Relaxed structures from a DFT study of these cases:
- (ethylcyclopentadienyl)(pyrrolyl)ruthenium adsorbed on a full inhibitor layer of acetic acid (bound by AcOH + OH* → C2H3O2* + H2O; 0.7 per nm²) on methylated amorphous SiO2 (a model of SiOCH), with 2.8 Si-CH3 and 1.4 OH per nm²
- the reaction [C2H3O2]* + Ru(EtCp)(NC4H4) → EtCp* + [C2H3O2]Ru(NC4H4) (Ru(EtCp)(NC4H4) = (ethylcyclopentadienyl)(pyrrolyl)ruthenium) at a full inhibitor layer of acetic acid (bound by AcOH + OH* → C2H3O2* + H2O; 0.7 per nm²) on methylated amorphous SiO2 (a model of SiOCH), with 2.8 Si-CH3 and 1.4 OH per nm²
- the reaction O-H* + Ru(EtCp)(NC4H4) → O-Ru(EtCp)* + pyrrole (Ru(EtCp)(NC4H4) = (ethylcyclopentadienyl)(pyrrolyl)ruthenium) at a full inhibitor layer of acetic acid (bound by AcOH + OH* → C2H3O2* + H2O; 0.7 per nm²) on methylated amorphous SiO2 (a model of SiOCH), with 2.8 Si-CH3 and 1.4 OH per nm²

They can include metastable forms and reference structures, such as a clean host or a free molecule. Learned potentials proposed many of the starting structures, and made any amorphous part.

A slab (C17H35NO57RuSi29), relaxed in r2SCAN+rVV10 with the first 34 atoms held:
140
Lattice="12.0481 0 0 -0.1842 12.0409 0 0 0 30" pbc="T T F"
H 6.495 8.504 6
H 1.397 2.37 6.221
H 5.891 4.253 6.189
H 11.44 11.547 6.235
O 0.269 11.591 6.618
O 0.771 2.226 6.933
O 8.161 3.645 7.092
H 10.633 4.226 7.212
Si 6.606 3.958 7.436
Si 6.571 8.685 7.449
Si 0.771 0.764 7.654
O 7.192 10.182 7.744
H 2.94 4.14 7.884
Si 9.444 3.98 8.027
O 5.941 2.668 8.148
O 7.549 7.546 8.092
O 5.076 8.57 8.086
O 2.237 0.405 8.21
O 6.488 5.182 8.481
O 9.145 0.083 8.704
O 11.695 0.874 8.784
O 9.067 5.368 8.81
O 3.884 10.753 8.875
O 9.703 2.679 8.951
Si 7.654 6.183 8.968
Si 7.948 10.878 9.001
Si 3.326 0.06 9.346
Si 10.2 1.178 9.301
Si 4.285 9.267 9.312
O 8.806 9.659 9.647
O 2.968 8.441 9.835
O 6.863 11.426 10.101
O 5.329 9.28 10.562
O 2.308 11.819 10.685
Si 3.012 4.297 9.33
O 3.006 5.892 9.464
O 4.475 1.163 9.659
Si 5.365 2.515 9.668
O 4.381 3.745 9.99
O 1.799 3.598 10.15
O 7.312 6.455 10.519
Si 2.851 7.022 10.577
O 6.537 2.628 10.805
O 10.327 1.093 10.905
Si 9.197 9.481 11.216
O 1.412 6.793 11.293
O 10.667 10.036 11.499
O 11.726 3.27 11.551
O 4.141 7.025 11.574
Si 1.301 3.313 11.668
O 9.022 7.965 11.716
Si 7.088 11.465 11.716
Si 10.469 2.338 11.926
O 9.038 3.154 11.882
Si 4.976 8.392 11.915
Si 7.573 2.408 12.034
Si 7.682 7.083 11.955
Si 2 0.29 12.134
O 7.937 0.845 12.055
O 8.166 10.345 12.101
O 1.958 1.924 12.212
O 0.313 11.813 12.311
O 6.414 7.955 12.514
O 1.697 4.571 12.644
O 5.862 11.274 12.75
Si 1.168 6.117 12.753
Si 11.438 10.602 12.8
O 3.993 9.228 12.881
O 8.017 5.963 13.043
O 2.766 11.603 13.217
O 0.246 9.332 13.305
O 10.766 1.815 13.419
O 11.708 6.117 13.361
O 7.053 2.751 13.532
H 9.204 3.886 13.721
O 1.938 7.164 13.746
Si 3.35 10.28 13.939
O 10.414 11.241 13.915
Si 1.134 8.47 14.352
Si 5.953 11.243 14.416
Si 10.281 0.698 14.473
O 9.169 4.256 14.613
Si 8.511 5.757 14.585
H 7.05 9.111 14.658
O 8.742 0.994 14.806
H 8.256 10.378 14.831
O 6.202 0.725 14.943
Si 7.352 1.863 14.904
Si 11.319 6.46 14.943
O 2.261 9.499 14.861
O 4.514 10.718 14.947
O 9.731 6.779 14.975
C 7.233 10.104 15.073
O 1.071 0.459 15.256
H 6.218 5.54 15.434
O 0.085 7.825 15.405
H 11.34 4.164 15.801
C 7.129 6.049 15.75
H 6.921 7.119 15.794
O 11.038 0.967 15.922
H 0.887 4.928 15.948
H 4.573 8.286 15.854
C 0.33 0.898 16.101
C 11.858 5.09 16.05
H 7.118 10.037 16.159
C 7.235 2.765 16.495
H 6.338 3.385 16.539
H 8.105 3.381 16.701
H 2.473 6.772 16.738
H 7.367 5.739 16.768
C 4.424 7.874 16.84
H 2.698 11.189 16.755
H 11.656 5.338 17.095
H 7.147 2.005 17.275
C 3.34 7.077 17.304
C 0.74 1.432 17.435
H 1.82 1.399 17.537
H 0.372 2.454 17.539
H 5.09 11.953 17.459
N 5.37 8.063 17.831
C 2.662 10.852 17.778
H 0.732 9.717 17.873
H 0.276 0.836 18.222
Ru 3.468 8.953 18.44
C 1.621 10.075 18.371
C 4.914 11.899 18.537
C 3.636 6.769 18.663
C 3.67 11.098 18.763
H 4.914 0.89 18.867
C 4.884 7.397 18.942
H 6.344 10.326 18.913
H 7.026 11.96 19.026
C 6.148 11.348 19.243
H 3.045 6.174 19.341
C 1.978 9.84 19.737
H 5.456 7.367 19.857
C 3.239 10.47 19.979
H 6.017 11.337 20.327
H 1.398 9.285 20.458
H 3.774 10.468 20.916

A slab (C17H35NO57RuSi29), relaxed in r2SCAN+rVV10 with the first 34 atoms held:
140
Lattice="12.0481 0 0 -0.1842 12.0409 0 0 0 30" pbc="T T F"
H 6.495 8.504 6
H 1.397 2.37 6.221
H 5.891 4.253 6.189
H 11.44 11.547 6.236
O 0.269 11.591 6.618
O 0.771 2.226 6.933
O 8.161 3.645 7.092
H 10.633 4.226 7.212
Si 6.606 3.958 7.436
Si 6.571 8.685 7.449
Si 0.771 0.764 7.654
O 7.192 10.182 7.744
H 2.94 4.14 7.884
Si 9.444 3.98 8.027
O 5.941 2.668 8.148
O 7.549 7.546 8.092
O 5.076 8.57 8.086
O 2.237 0.405 8.21
O 6.488 5.182 8.481
O 9.145 0.083 8.704
O 11.695 0.874 8.784
O 9.067 5.368 8.81
O 3.884 10.753 8.875
O 9.703 2.679 8.951
Si 7.654 6.183 8.968
Si 7.948 10.878 9.001
Si 3.326 0.06 9.346
Si 10.2 1.178 9.301
Si 4.285 9.267 9.312
O 8.806 9.659 9.647
O 2.968 8.441 9.835
O 6.863 11.426 10.101
O 5.329 9.28 10.562
O 2.308 11.819 10.685
Si 3.014 4.297 9.331
O 3.01 5.892 9.467
O 4.475 1.163 9.66
Si 5.366 2.514 9.668
O 4.383 3.745 9.99
O 1.801 3.597 10.151
O 7.309 6.459 10.517
Si 2.851 7.023 10.579
O 6.54 2.629 10.803
O 10.326 1.089 10.904
Si 9.198 9.482 11.216
O 1.41 6.791 11.291
O 10.669 10.037 11.497
O 11.731 3.263 11.551
O 4.14 7.029 11.578
Si 1.305 3.311 11.669
O 9.022 7.966 11.718
Si 7.087 11.467 11.715
Si 10.473 2.334 11.927
O 9.043 3.152 11.879
Si 4.975 8.395 11.918
Si 7.577 2.411 12.032
Si 7.681 7.085 11.953
Si 2.004 0.29 12.135
O 7.936 0.846 12.057
O 8.165 10.346 12.1
O 1.966 1.925 12.215
O 0.312 11.822 12.309
O 6.415 7.957 12.516
O 1.696 4.571 12.644
O 5.86 11.278 12.748
Si 1.163 6.115 12.752
Si 11.443 10.606 12.795
O 3.997 9.232 12.887
O 8.016 5.958 13.034
O 2.766 11.6 13.219
O 0.262 9.341 13.292
O 10.768 1.811 13.42
O 11.704 6.113 13.358
O 7.06 2.759 13.53
H 9.215 3.881 13.711
O 1.932 7.163 13.745
Si 3.351 10.281 13.949
O 10.411 11.236 13.909
Si 1.136 8.474 14.347
Si 5.947 11.258 14.414
Si 10.282 0.692 14.473
O 9.184 4.256 14.602
Si 8.512 5.749 14.574
H 7.02 9.116 14.725
H 8.254 10.367 14.741
O 8.743 0.992 14.806
O 6.2 0.739 14.937
Si 7.357 1.87 14.902
Si 11.312 6.465 14.938
O 2.264 9.494 14.867
O 9.722 6.781 14.969
O 4.516 10.723 14.955
C 7.244 10.13 15.064
O 1.059 0.359 15.282
H 6.224 5.492 15.43
O 0.066 7.84 15.386
C 7.121 6.034 15.73
H 6.879 7.098 15.724
H 11.354 4.173 15.817
O 11.04 0.953 15.922
H 0.887 4.964 15.982
H 4.704 8.367 16.042
C 0.328 0.834 16.115
C 11.854 5.11 16.063
H 7.207 10.142 16.156
H 2.648 6.646 16.268
C 7.249 2.773 16.493
H 6.344 3.379 16.549
H 8.113 3.4 16.686
H 7.361 5.767 16.76
C 4.453 7.794 16.921
C 3.353 6.89 17.046
H 11.634 5.368 17.102
H 2.7 11.077 17.068
H 7.184 2.013 17.276
H 0.542 9.43 17.34
C 0.745 1.352 17.452
H 1.828 1.378 17.521
H 0.319 2.343 17.613
C 2.397 10.543 17.955
C 1.272 9.681 18.093
H 0.349 0.695 18.229
C 5.14 7.82 18.173
C 3.359 6.369 18.378
H 6.017 8.406 18.406
Ru 3.112 8.53 18.439
H 2.65 5.663 18.782
C 4.465 6.945 19.085
C 3.048 10.537 19.223
C 1.311 9.201 19.435
H 3.923 11.091 19.525
H 0.61 8.545 19.928
N 2.386 9.726 20.129
H 5.481 5.75 20.508
C 4.877 6.666 20.496
H 5.536 7.472 20.828
H 3.051 5.702 21.181
C 3.71 6.524 21.467
H 3.124 7.444 21.484
H 4.071 6.32 22.476

A slab (C17H35NO57RuSi29), relaxed in r2SCAN+rVV10 with the first 34 atoms held:
140
Lattice="12.0481 0 0 -0.1842 12.0409 0 0 0 30" pbc="T T F"
H 6.495 8.504 6
H 1.397 2.37 6.221
H 5.891 4.253 6.189
H 11.44 11.547 6.235
O 0.269 11.591 6.618
O 0.771 2.226 6.933
O 8.161 3.645 7.092
H 10.633 4.226 7.212
Si 6.606 3.958 7.436
Si 6.571 8.685 7.449
Si 0.771 0.764 7.654
O 7.192 10.182 7.744
H 2.94 4.14 7.884
Si 9.444 3.98 8.027
O 5.941 2.668 8.148
O 7.549 7.546 8.092
O 5.076 8.57 8.086
O 2.237 0.405 8.21
O 6.488 5.182 8.481
O 9.145 0.083 8.704
O 11.695 0.874 8.784
O 9.067 5.368 8.81
O 3.884 10.753 8.875
O 9.703 2.679 8.951
Si 7.654 6.183 8.968
Si 7.948 10.878 9.001
Si 3.326 0.06 9.346
Si 10.2 1.178 9.301
Si 4.285 9.267 9.312
O 8.806 9.659 9.647
O 2.968 8.441 9.835
O 6.863 11.426 10.101
O 5.329 9.28 10.562
O 2.308 11.819 10.685
Si 3.014 4.297 9.331
O 3.009 5.892 9.467
O 4.475 1.163 9.66
Si 5.366 2.514 9.668
O 4.383 3.745 9.991
O 1.8 3.597 10.15
O 7.308 6.459 10.518
Si 2.851 7.023 10.578
O 6.54 2.63 10.804
O 10.326 1.09 10.905
Si 9.199 9.48 11.216
O 1.409 6.791 11.291
O 10.672 10.03 11.494
O 11.73 3.264 11.553
O 4.138 7.029 11.579
Si 1.304 3.311 11.668
O 9.019 7.965 11.719
Si 7.089 11.466 11.716
Si 10.472 2.334 11.928
O 9.043 3.152 11.884
Si 4.972 8.397 11.917
Si 7.576 2.411 12.033
Si 7.676 7.086 11.954
Si 2.001 0.29 12.133
O 7.936 0.847 12.056
O 8.169 10.348 12.099
O 1.966 1.925 12.216
O 0.308 11.827 12.306
O 6.412 7.961 12.517
O 1.696 4.57 12.644
Si 1.161 6.114 12.75
O 5.863 11.276 12.75
Si 11.444 10.605 12.791
O 3.989 9.236 12.88
O 8.003 5.96 13.039
O 2.757 11.602 13.224
O 0.275 9.347 13.285
O 10.769 1.809 13.422
O 11.7 6.112 13.353
O 7.059 2.758 13.531
H 9.208 3.89 13.716
O 1.93 7.158 13.747
Si 3.348 10.281 13.948
O 10.407 11.232 13.901
Si 1.137 8.474 14.345
Si 5.951 11.255 14.417
Si 10.279 0.686 14.469
O 9.176 4.263 14.608
Si 8.503 5.756 14.58
H 7.019 9.113 14.719
O 8.743 0.993 14.805
H 8.255 10.362 14.75
O 6.2 0.737 14.939
Si 7.355 1.868 14.903
Si 11.305 6.468 14.93
O 2.272 9.485 14.871
O 4.516 10.721 14.949
O 9.717 6.788 14.961
C 7.243 10.124 15.068
O 1.043 0.224 15.33
O 0.058 7.844 15.375
H 6.219 5.511 15.451
C 7.123 6.043 15.749
H 11.361 4.18 15.826
H 6.891 7.109 15.765
O 11.043 0.936 15.918
H 0.886 4.989 15.988
C 0.312 0.729 16.147
C 11.851 5.123 16.065
H 2.954 6.597 16.083
H 4.763 8.642 16.146
H 7.2 10.123 16.16
C 7.252 2.772 16.493
H 6.356 3.391 16.548
H 8.125 3.389 16.688
H 7.374 5.761 16.772
C 3.6 6.864 16.905
C 4.546 7.928 16.926
H 11.627 5.388 17.101
H 2.105 10.688 17.164
H 7.176 2.013 17.275
H 4.138 11.952 17.41
C 0.719 1.196 17.507
H 1.794 1.106 17.629
H 0.367 8.691 17.612
H 0.397 2.228 17.651
H 5.256 10.716 17.983
N 5.238 7.965 18.123
C 2.005 10.142 18.09
C 3.711 6.22 18.17
H 0.212 0.589 18.26
C 1.085 9.072 18.322
C 4.726 11.626 18.27
H 5.643 0.365 18.487
H 3.155 5.364 18.518
Ru 3.111 8.32 18.479
C 4.72 6.931 18.883
C 2.796 10.323 19.271
C 3.855 11.356 19.491
C 1.3 8.586 19.649
H 3.552 0.247 19.81
H 5.111 6.725 19.868
H 0.763 7.779 20.123
C 2.351 9.356 20.232
H 4.48 11.038 20.33
H 2.753 9.237 21.228

A slab (C6H22O57Si29), relaxed in r2SCAN+rVV10 with the first 34 atoms held:
114
Lattice="12.0481 0 0 -0.1842 12.0409 0 0 0 25" pbc="T T F"
H 6.495 8.504 6
H 1.397 2.37 6.221
H 5.891 4.253 6.189
H 11.44 11.547 6.235
O 0.269 11.591 6.618
O 0.771 2.226 6.933
O 8.161 3.645 7.092
H 10.633 4.226 7.212
Si 6.606 3.958 7.436
Si 6.571 8.685 7.449
Si 0.771 0.764 7.654
O 7.192 10.182 7.744
H 2.94 4.14 7.884
Si 9.444 3.98 8.027
O 5.941 2.668 8.148
O 7.549 7.546 8.092
O 5.076 8.57 8.086
O 2.237 0.405 8.21
O 6.488 5.182 8.481
O 9.145 0.083 8.704
O 11.695 0.874 8.784
O 9.067 5.368 8.81
O 3.884 10.753 8.875
O 9.703 2.679 8.951
Si 7.654 6.183 8.968
Si 7.948 10.878 9.001
Si 3.326 0.06 9.347
Si 10.2 1.178 9.301
Si 4.285 9.267 9.312
O 8.806 9.659 9.647
O 2.968 8.441 9.835
O 6.863 11.426 10.101
O 5.329 9.28 10.562
O 2.308 11.819 10.685
Si 3.015 4.296 9.331
O 3.009 5.891 9.465
O 4.475 1.163 9.659
Si 5.365 2.514 9.667
O 4.385 3.746 9.991
O 1.805 3.595 10.154
O 7.305 6.457 10.517
Si 2.85 7.022 10.577
O 6.54 2.627 10.801
O 10.323 1.091 10.906
Si 9.198 9.48 11.215
O 1.408 6.789 11.288
O 11.731 3.263 11.549
O 10.672 10.024 11.499
O 4.137 7.028 11.577
Si 1.306 3.308 11.671
O 9.018 7.965 11.717
Si 7.087 11.466 11.715
Si 10.471 2.338 11.926
O 9.041 3.154 11.881
Si 4.97 8.397 11.918
Si 7.576 2.411 12.031
Si 7.675 7.087 11.95
Si 2.003 0.285 12.138
O 7.933 0.846 12.063
O 8.169 10.349 12.099
O 1.966 1.922 12.219
O 0.308 11.82 12.295
O 6.411 7.958 12.516
O 1.691 4.571 12.647
O 5.858 11.272 12.743
Si 1.158 6.117 12.75
Si 11.442 10.607 12.793
O 3.989 9.229 12.887
O 8.01 5.96 13.034
O 2.758 11.586 13.223
O 0.265 9.353 13.311
O 10.766 1.823 13.423
O 11.697 6.118 13.354
O 7.055 2.763 13.527
H 9.195 3.885 13.742
O 1.927 7.164 13.742
O 10.402 11.244 13.896
Si 3.35 10.271 13.962
Si 1.136 8.472 14.357
Si 5.949 11.251 14.408
Si 10.278 0.698 14.467
O 9.152 4.267 14.629
Si 8.499 5.768 14.576
H 7.065 9.129 14.671
H 8.269 10.405 14.748
O 8.746 1.012 14.815
O 6.201 0.734 14.929
Si 7.348 1.872 14.898
Si 11.307 6.467 14.935
O 2.271 9.481 14.89
O 9.716 6.79 14.969
C 7.26 10.135 15.047
O 4.524 10.712 14.956
O 1.04 0.369 15.193
H 6.221 5.483 15.424
O 0.067 7.833 15.394
C 7.094 6.066 15.72
H 6.819 7.122 15.676
H 11.386 4.154 15.758
O 11.04 0.914 15.926
H 0.881 4.999 16.006
C 11.842 5.1 16.048
C 0.322 0.725 16.092
H 7.205 10.11 16.138
C 7.219 2.779 16.486
H 6.327 3.406 16.512
H 8.091 3.389 16.7
H 7.341 5.831 16.755
H 11.57 5.319 17.083
H 7.113 2.025 17.27
C 0.762 1.017 17.489
H 1.821 0.801 17.595
H 0.566 2.068 17.713
H 0.176 0.425 18.192

A slab (C17H35NO57RuSi29), relaxed in r2SCAN+rVV10 with the first 34 atoms held:
140
Lattice="12.0481 0 0 -0.1842 12.0409 0 0 0 30" pbc="T T F"
H 6.495 8.504 6
H 1.397 2.37 6.221
H 5.891 4.253 6.189
H 11.44 11.547 6.235
O 0.269 11.591 6.618
O 0.771 2.226 6.933
O 8.161 3.645 7.092
H 10.633 4.226 7.212
Si 6.606 3.958 7.436
Si 6.571 8.685 7.449
Si 0.771 0.764 7.654
O 7.192 10.182 7.744
H 2.94 4.14 7.884
Si 9.444 3.98 8.027
O 5.941 2.668 8.148
O 7.549 7.546 8.092
O 5.076 8.57 8.086
O 2.237 0.405 8.21
O 6.488 5.182 8.481
O 9.145 0.083 8.704
O 11.695 0.874 8.784
O 9.067 5.368 8.81
O 3.884 10.753 8.875
O 9.703 2.679 8.951
Si 7.654 6.183 8.968
Si 7.948 10.878 9.001
Si 3.326 0.06 9.346
Si 10.2 1.178 9.301
Si 4.285 9.267 9.312
O 8.806 9.659 9.647
O 2.968 8.441 9.835
O 6.863 11.426 10.101
O 5.329 9.28 10.562
O 2.308 11.819 10.685
Si 3.028 4.285 9.318
O 3.072 5.883 9.43
O 4.478 1.157 9.661
Si 5.366 2.509 9.661
O 4.382 3.732 10
O 1.807 3.565 10.109
O 7.317 6.377 10.549
Si 2.872 7.007 10.537
O 6.549 2.643 10.769
O 10.354 1.104 10.906
O 1.406 6.739 11.178
Si 9.181 9.461 11.21
O 10.662 9.975 11.518
Si 1.33 3.284 11.633
O 11.759 3.279 11.553
O 4.127 7.034 11.577
O 8.997 7.935 11.643
O 9.06 3.194 11.745
Si 7.096 11.488 11.729
Si 10.467 2.383 11.902
Si 4.976 8.395 11.917
O 7.936 0.881 12.026
Si 7.62 2.462 11.966
Si 7.689 7.035 11.981
Si 1.962 0.258 12.126
O 8.165 10.349 12.099
O 1.948 1.891 12.208
O 0.279 11.768 12.292
O 6.409 7.934 12.503
O 1.807 4.544 12.571
Si 1.203 6.066 12.637
Si 11.399 10.577 12.818
O 5.912 11.304 12.83
O 4.019 9.253 12.899
O 11.747 5.973 13.225
O 8.07 6.055 13.2
O 2.68 11.546 13.225
O 10.71 1.868 13.416
O 0.154 9.315 13.43
O 7.119 2.86 13.455
O 1.924 7.156 13.613
H 5.177 5.679 13.84
O 10.362 11.263 13.885
H 10.018 8.324 13.983
Si 3.291 10.247 13.962
H 8.395 8.973 14.092
Si 10.212 0.716 14.421
Si 1.086 8.357 14.352
Si 5.847 11.412 14.491
C 9.104 8.313 14.577
O 8.66 0.973 14.726
H 3.073 3.395 14.718
Si 8.553 6.551 14.725
Si 7.35 1.966 14.816
H 4.794 3.202 14.789
C 4.662 5.935 14.755
O 6.086 0.943 14.895
Si 11.528 6.03 14.868
H 4.9 8.168 14.905
O 2.229 9.395 14.869
O 4.407 10.824 14.963
O 9.966 5.787 15.132
O 0.982 0.526 15.221
H 0.035 3.714 15.346
C 4.539 7.246 15.327
O 0.086 7.523 15.344
H 8.078 10.633 15.324
C 3.939 3.535 15.379
H 1.469 4.736 15.549
H 6.823 9.396 15.518
C 7.029 10.466 15.533
C 4.067 5 15.64
H 9.349 8.73 15.555
C 0.396 4.677 15.718
O 10.93 0.919 15.91
O 7.534 6.209 15.872
C 0.207 0.751 16.117
H 8.361 3.686 16.216
H 3.694 1.62 16.334
C 7.503 3.016 16.297
H 6.628 3.655 16.436
H 6.822 10.825 16.547
C 3.761 2.67 16.618
C 3.816 7.119 16.569
Ru 5.669 6.161 16.665
H 0.22 4.718 16.796
C 3.554 5.729 16.769
H 7.623 2.389 17.183
H 2.845 2.936 17.15
H 3.525 7.935 17.214
H 4.599 2.79 17.309
C 0.568 0.885 17.562
H 3.044 5.295 17.616
H 1.624 0.68 17.702
H 0.336 1.899 17.895
H 8.716 7.226 17.866
H 12.007 0.205 18.157
C 6.676 7.337 18.349
H 6.492 8.399 18.301
N 7.99 6.872 18.471
H 8.851 4.951 18.742
C 7.954 5.548 18.782
C 5.817 6.316 18.832
C 6.66 5.168 19.043
H 4.841 6.464 19.272
H 6.342 4.196 19.384

A slab (C13H30O57RuSi29), relaxed in r2SCAN+rVV10 with the first 34 atoms held:
130
Lattice="12.0481 0 0 -0.1842 12.0409 0 0 0 30" pbc="T T F"
H 6.495 8.504 6
H 1.397 2.37 6.221
H 5.891 4.253 6.189
H 11.44 11.547 6.235
O 0.269 11.591 6.618
O 0.771 2.226 6.933
O 8.161 3.645 7.092
H 10.633 4.226 7.212
Si 6.606 3.958 7.436
Si 6.571 8.685 7.449
Si 0.771 0.764 7.654
O 7.192 10.182 7.744
H 2.94 4.14 7.884
Si 9.444 3.98 8.027
O 5.941 2.668 8.148
O 7.549 7.546 8.092
O 5.076 8.57 8.086
O 2.237 0.405 8.21
O 6.488 5.182 8.481
O 9.145 0.083 8.704
O 11.695 0.874 8.784
O 9.067 5.368 8.81
O 3.884 10.753 8.875
O 9.703 2.679 8.951
Si 7.654 6.183 8.968
Si 7.948 10.878 9.001
Si 3.326 0.06 9.346
Si 10.2 1.178 9.301
Si 4.285 9.267 9.312
O 8.806 9.659 9.647
O 2.968 8.441 9.835
O 6.863 11.426 10.101
O 5.329 9.28 10.562
O 2.308 11.819 10.685
Si 3.035 4.284 9.318
O 3.08 5.882 9.43
O 4.478 1.156 9.661
Si 5.368 2.507 9.66
O 4.389 3.732 10.003
O 1.817 3.558 10.107
O 7.316 6.376 10.543
Si 2.869 7.007 10.536
O 6.556 2.631 10.763
O 10.349 1.103 10.907
O 1.397 6.73 11.163
Si 9.18 9.469 11.212
O 11.765 3.273 11.542
O 10.656 9.991 11.534
Si 1.336 3.281 11.631
O 4.122 7.035 11.58
O 9.005 7.939 11.634
O 9.064 3.193 11.745
Si 7.091 11.491 11.729
Si 10.472 2.384 11.901
Si 4.987 8.389 11.921
Si 7.622 2.465 11.965
Si 7.701 7.033 11.969
Si 1.961 0.252 12.127
O 7.933 0.882 12.053
O 8.151 10.345 12.098
O 1.955 1.889 12.211
O 0.27 11.79 12.302
O 6.419 7.919 12.5
O 1.805 4.548 12.563
Si 1.189 6.069 12.628
Si 11.379 10.609 12.837
O 5.893 11.314 12.814
O 4.053 9.23 12.936
O 8.113 6.042 13.165
O 11.745 5.958 13.236
O 2.678 11.522 13.217
O 10.721 1.886 13.42
O 7.107 2.893 13.441
O 0.14 9.36 13.468
H 4.374 5.27 13.567
O 1.901 7.183 13.582
O 10.31 11.301 13.873
H 10.034 8.341 14.02
Si 3.302 10.237 13.974
H 8.395 8.957 14.087
Si 10.203 0.753 14.438
Si 1.077 8.374 14.354
H 4.268 2.616 14.459
Si 5.845 11.423 14.476
C 4.214 5.416 14.626
C 9.103 8.306 14.584
H 2.577 2.924 14.733
Si 8.581 6.54 14.686
O 8.67 1.085 14.785
Si 7.318 2.014 14.81
O 6.091 0.956 14.874
Si 11.537 6.031 14.884
H 4.59 7.62 14.911
O 2.249 9.373 14.878
O 4.408 10.845 14.966
O 9.972 5.78 15.132
C 3.56 2.96 15.219
O 0.924 0.207 15.273
C 4.332 6.661 15.334
O 0.084 7.531 15.341
H 8.094 10.648 15.253
H 0.101 3.731 15.392
H 6.838 9.418 15.476
C 7.05 10.488 15.491
C 3.853 4.383 15.564
H 9.307 8.702 15.58
H 1.483 4.814 15.664
C 0.405 4.71 15.77
O 7.485 6.152 15.761
O 10.941 0.905 15.919
Ru 5.733 5.306 16.031
H 3.371 0.996 16.092
C 0.164 0.514 16.158
H 8.026 3.938 16.189
C 7.33 3.104 16.29
C 3.559 2.019 16.414
H 6.275 3.453 16.479
H 6.873 10.839 16.513
C 4.084 6.386 16.72
H 0.168 4.754 16.836
H 4.515 2.038 16.941
C 3.78 4.99 16.853
H 2.778 2.301 17.124
H 7.595 2.54 17.188
H 4.132 7.105 17.525
C 0.481 0.504 17.619
H 1.503 0.174 17.776
H 3.563 4.478 17.778
H 0.338 1.506 18.029
H 11.646 11.886 18.134

A slab (C6H22O57Si29), relaxed in r2SCAN+rVV10 with the first 34 atoms held:
114
Lattice="12.0481 0 0 -0.1842 12.0409 0 0 0 25" pbc="T T F"
H 6.495 8.504 6
H 1.397 2.37 6.221
H 5.891 4.253 6.189
H 11.44 11.547 6.235
O 0.269 11.591 6.618
O 0.771 2.226 6.933
O 8.161 3.645 7.092
H 10.633 4.226 7.212
Si 6.606 3.958 7.436
Si 6.571 8.685 7.449
Si 0.771 0.764 7.654
O 7.192 10.182 7.744
H 2.94 4.14 7.884
Si 9.444 3.98 8.027
O 5.941 2.668 8.148
O 7.549 7.546 8.092
O 5.076 8.57 8.086
O 2.237 0.405 8.21
O 6.488 5.182 8.481
O 9.145 0.083 8.704
O 11.695 0.874 8.784
O 9.067 5.368 8.81
O 3.884 10.753 8.875
O 9.703 2.679 8.951
Si 7.654 6.183 8.968
Si 7.948 10.878 9.001
Si 3.326 0.06 9.347
Si 10.2 1.178 9.301
Si 4.285 9.267 9.312
O 8.806 9.659 9.647
O 2.968 8.441 9.835
O 6.863 11.426 10.101
O 5.329 9.28 10.562
O 2.308 11.819 10.685
Si 3.015 4.296 9.331
O 3.007 5.891 9.467
O 4.474 1.164 9.66
Si 5.365 2.514 9.667
O 4.386 3.747 9.99
O 1.806 3.592 10.154
O 7.305 6.457 10.516
Si 2.849 7.023 10.578
O 6.541 2.626 10.801
O 10.323 1.091 10.905
Si 9.198 9.48 11.216
O 1.407 6.789 11.288
O 11.731 3.263 11.547
O 10.672 10.023 11.501
O 4.137 7.028 11.577
Si 1.306 3.307 11.671
O 9.017 7.965 11.717
Si 7.087 11.466 11.715
Si 10.471 2.338 11.925
O 9.041 3.154 11.882
Si 7.675 7.087 11.95
Si 4.969 8.397 11.919
Si 7.575 2.411 12.031
Si 2.002 0.283 12.137
O 7.934 0.846 12.063
O 8.167 10.348 12.099
O 1.963 1.921 12.221
O 0.306 11.821 12.297
O 6.41 7.958 12.516
O 1.689 4.571 12.645
Si 1.157 6.117 12.749
O 5.857 11.275 12.743
Si 11.441 10.608 12.796
O 3.99 9.231 12.887
O 8.009 5.96 13.032
O 2.755 11.586 13.224
O 0.264 9.354 13.314
O 10.768 1.822 13.422
O 11.695 6.117 13.353
O 7.053 2.763 13.527
H 9.197 3.885 13.74
O 1.924 7.163 13.743
O 10.395 11.245 13.894
Si 3.349 10.271 13.963
Si 1.135 8.471 14.359
Si 5.948 11.252 14.408
Si 10.277 0.698 14.466
O 9.151 4.267 14.628
Si 8.498 5.767 14.575
H 7.071 9.132 14.656
O 8.746 1.017 14.816
H 8.268 10.411 14.761
O 6.202 0.735 14.931
Si 7.348 1.874 14.898
Si 11.305 6.466 14.933
O 2.274 9.476 14.891
O 9.714 6.79 14.968
C 7.258 10.134 15.046
O 4.522 10.715 14.956
O 1.024 0.255 15.227
H 6.221 5.479 15.423
O 0.066 7.831 15.395
H 11.413 4.144 15.727
C 7.091 6.065 15.717
H 6.815 7.121 15.669
O 11.047 0.923 15.92
H 0.881 5.023 16.033
C 11.838 5.096 16.044
C 0.319 0.692 16.101
H 7.19 10.096 16.136
C 7.216 2.781 16.486
H 6.322 3.404 16.515
H 8.087 3.395 16.699
H 7.338 5.834 16.754
H 11.529 5.292 17.073
H 7.115 2.027 17.27
C 0.773 1.057 17.476
H 1.787 0.704 17.635
H 0.742 2.145 17.574
H 0.092 0.648 18.221
